Relaxed structures: HfBr2I2

In HfBr2I2, one I atom in 12 was replaced by Cl or Te. All runs used one cell of 30 atoms, in which the atoms and the lattice relaxed.

HfBr2I2 (P-1), relaxed in r2SCAN+D3(BJ):
{"group": "P-1", "cell": {"a": 6.999, "b": 7.102, "c": 7.92, "alpha": 90.0, "beta": 89.99, "gamma": 70.6}, "sites": [["Br", "2i", 0.0288, 0.2427, 0.3675], ["Br", "2i", 0.471, 0.7574, 0.3675], ["Hf", "2i", 0.25, 0, 0.1674], ["I", "2i", 0.0041, 0.2383, 0.8786], ["I", "2i", 0.496, 0.7616, 0.8787]]}

HfBr2I2 (P-1), relaxed in rVV10:
{"group": "P-1", "cell": {"a": 6.999, "b": 7.035, "c": 7.865, "alpha": 90.0, "beta": 89.98, "gamma": 70.25}, "sites": [["Br", "2i", 0.0214, 0.2496, 0.3743], ["Br", "2i", 0.4784, 0.7504, 0.3743], ["Hf", "2i", 0.25, 0, 0.1725], ["I", "2i", 0.0043, 0.2439, 0.8757], ["I", "2i", 0.4958, 0.756, 0.8757]]}

HfBr2I2 (P-1), relaxed in r2SCAN+D3(BJ)-ATM:
{"group": "P-1", "cell": {"a": 7.012, "b": 7.13, "c": 7.95, "alpha": 90.0, "beta": 90.01, "gamma": 109.31}, "sites": [["Br", "2i", 0.0299, 0.7584, 0.6336], ["Br", "2i", 0.4699, 0.2415, 0.6336], ["Hf", "2i", 0.2499, 0, 0.8332], ["I", "2i", 0.0041, 0.7626, 0.1208], ["I", "2i", 0.496, 0.2375, 0.1208]]}

Cl substituting for I in HfBr2I2 (P-1), 1 in 12, relaxed in r2SCAN+D3(BJ):
30
Lattice="-2.1831 7.8801 6.5605 -7.0835 -7.9065 0.1644 4.9068 -7.9366 6.4963" pbc="T T T"
Hf -0.529 1.349 1.688
Br 0.806 -5.056 2.94
Br -6.365 -4.958 3.258
I 0.633 -0.888 3.337
I -2.72 -6.921 3.364
I -2.775 0.985 3.417
Br -2.8 -2.908 3.527
Hf -1.619 -9.232 4.968
Hf -1.644 -1.307 5.006
Br -0.389 -10.822 6.406
Br -0.377 -2.88 6.431
Br -7.502 -2.964 6.495
I 3.221 -8.894 6.606
I -0.467 -6.951 6.571
Cl -0.821 0.702 6.559
I -3.881 -8.879 6.67
Br 3.133 -5.02 6.735
I -3.953 -1.059 6.657
I -7.559 0.932 6.684
Br -3.915 2.826 6.729
Br -3.991 -5.038 6.833
Hf -2.679 1.221 8.144
Hf -2.739 -6.605 8.273
Br -1.504 -5.024 9.716
I -1.543 -1.017 9.809
I -1.573 -8.898 9.861
I -4.986 -6.99 9.987
Br 2.011 -2.938 9.971
Br -5.051 -2.928 10.094
Hf -3.819 -9.283 11.582

Cl substituting for I in HfBr2I2 (P-1), 1 in 12, relaxed in rVV10:
30
Lattice="-2.1889 7.8261 6.5626 -7.0122 -7.853 0.1954 4.8283 -7.8828 6.4686" pbc="T T T"
Hf -0.528 1.377 1.687
Br 0.804 -4.951 2.99
Br -6.27 -4.875 3.32
I 0.656 -0.907 3.324
I -2.744 -6.849 3.377
I -2.796 1.005 3.433
Br -2.815 -2.935 3.492
Hf -1.625 -9.206 4.977
Hf -1.642 -1.333 5.009
Br -0.38 -10.801 6.45
Br -0.365 -2.92 6.463
I 3.12 -8.862 6.591
I -0.454 -6.877 6.567
Br -7.428 -3.02 6.552
Cl -0.792 0.717 6.565
I -3.916 -8.843 6.685
Br 3.043 -4.937 6.664
I -3.973 -1.073 6.675
I -7.47 0.941 6.701
Br -3.935 2.859 6.698
Br -4.03 -4.961 6.789
Hf -2.68 1.256 8.152
Hf -2.758 -6.52 8.274
Br -1.507 -4.935 9.751
I -1.528 -1.026 9.812
I -1.561 -8.857 9.853
Br 1.912 -2.967 9.897
I -5.026 -6.923 10
Br -5.075 -2.959 10.065
Hf -3.83 -9.265 11.585

Cl substituting for I in HfBr2I2 (P-1), 1 in 12, relaxed in r2SCAN+D3(BJ)-ATM:
30
Lattice="-2.1868 7.9103 6.573 -7.1103 -7.935 0.1578 4.9365 -7.9693 6.5185" pbc="T T T"
Hf -0.53 1.35 1.691
Br 0.811 -5.087 2.937
Br -6.393 -4.98 3.25
I 0.632 -0.884 3.349
I -2.719 -6.952 3.372
I -2.777 0.984 3.422
Br -2.801 -2.911 3.537
Hf -1.617 -9.263 4.979
Hf -1.646 -1.308 5.017
Br -0.386 -10.855 6.413
Br -0.378 -2.881 6.44
Br -7.53 -2.964 6.495
I 3.251 -8.927 6.629
I -0.466 -6.983 6.588
Cl -0.827 0.7 6.572
I -3.878 -8.91 6.684
I -3.957 -1.062 6.669
I -7.589 0.933 6.693
Br -3.919 2.825 6.746
Br 3.16 -5.052 6.761
Br -3.989 -5.066 6.854
Hf -2.683 1.22 8.16
Hf -2.737 -6.635 8.292
Br -1.502 -5.052 9.732
I -1.544 -1.017 9.83
I -1.572 -8.928 9.885
I -4.985 -7.021 10.009
Br 2.037 -2.942 10.005
Br -5.055 -2.93 10.119
Hf -3.819 -9.314 11.607

Te substituting for I in HfBr2I2 (P-1), 1 in 12, spin-polarized, relaxed in r2SCAN+D3(BJ):
30
Lattice="-2.2429 7.9027 6.6079 -7.1206 -7.9161 0.2011 4.8494 -7.9039 6.4151" pbc="T T T"
Hf -0.516 1.309 1.67
Br 0.596 -5.011 3.157
I 0.561 -1.012 3.228
Br -6.381 -5.023 3.292
I -2.869 -6.967 3.368
Br -2.935 -2.873 3.512
I -2.747 1.028 3.465
Hf -1.7 -9.231 4.931
Hf -1.685 -1.33 5.017
Br -0.46 -10.806 6.383
I 3.133 -8.846 6.466
Br -0.423 -2.866 6.484
Te -0.572 0.983 6.507
I -0.547 -6.954 6.568
Br -7.613 -2.939 6.579
I -3.959 -8.883 6.651
Br 3.069 -5.004 6.674
I -3.994 -0.991 6.674
I -7.663 0.949 6.721
Br -4.026 -5.003 6.8
Br -3.995 2.906 6.775
Hf -2.821 -6.594 8.249
Hf -2.831 1.317 8.266
Br -1.609 -5.025 9.724
I -1.664 -0.97 9.835
I -1.708 -8.89 9.861
I -5.123 -6.958 9.918
Br 1.906 -2.9 9.911
Br -5.16 -2.937 10.117
Hf -3.977 -9.241 11.558

Te substituting for I in HfBr2I2 (P-1), 1 in 12, spin-polarized, relaxed in rVV10:
30
Lattice="-2.2716 7.8572 6.6007 -7.0524 -7.8701 0.2544 4.7547 -7.8592 6.3557" pbc="T T T"
Hf -0.52 1.344 1.664
Br 0.618 -4.934 3.19
I 0.574 -1.022 3.215
I -2.889 -6.902 3.378
Br -6.309 -4.93 3.369
Br -2.956 -2.886 3.465
I -2.772 1.054 3.486
Hf -1.729 -9.219 4.921
Hf -1.686 -1.368 5.035
Br -0.484 -10.793 6.425
I 3.018 -8.819 6.42
Br -0.432 -2.945 6.509
Te -0.575 1.004 6.485
I -0.543 -6.897 6.567
Br 2.951 -4.928 6.567
I -4.015 -8.85 6.654
Br -4.063 -4.919 6.746
Br -7.554 -2.972 6.666
I -4.037 -1.009 6.678
I -7.608 0.975 6.742
Br -4.078 2.949 6.756
Hf -2.853 -6.515 8.236
Hf -2.848 1.354 8.242
I -1.73 -8.862 9.842
Br -1.645 -4.947 9.766
Br 1.779 -2.94 9.809
I -1.692 -0.992 9.822
I -5.205 -6.903 9.893
Br -5.231 -2.979 10.068
Hf -4.027 -9.229 11.547

Te substituting for I in HfBr2I2 (P-1), 1 in 12, spin-polarized, relaxed in r2SCAN+D3(BJ)-ATM:
30
Lattice="-2.2431 7.9331 6.6225 -7.1493 -7.9472 0.1927 4.8761 -7.9338 6.4374" pbc="T T T"
Hf -0.515 1.309 1.674
Br 0.594 -5.039 3.158
I 0.56 -1.012 3.237
Br -6.408 -5.053 3.285
I -2.871 -6.998 3.372
Br -2.937 -2.877 3.527
I -2.747 1.028 3.47
Hf -1.701 -9.262 4.942
Hf -1.687 -1.329 5.027
Br -0.46 -10.838 6.39
I 3.16 -8.875 6.486
Br -0.423 -2.864 6.495
Te -0.574 0.982 6.523
I -0.549 -6.985 6.583
Br -7.64 -2.942 6.579
I -3.96 -8.913 6.663
Br 3.096 -5.031 6.704
I -3.996 -0.991 6.686
I -7.691 0.946 6.73
Br -4.029 -5.031 6.821
Br -3.994 2.908 6.792
Hf -2.822 -6.624 8.268
Hf -2.834 1.317 8.285
Br -1.609 -5.053 9.739
I -1.709 -8.92 9.884
I -5.124 -6.989 9.94
Br 1.932 -2.902 9.946
I -1.665 -0.969 9.858
Br -5.161 -2.939 10.144
Hf -3.979 -9.272 11.582
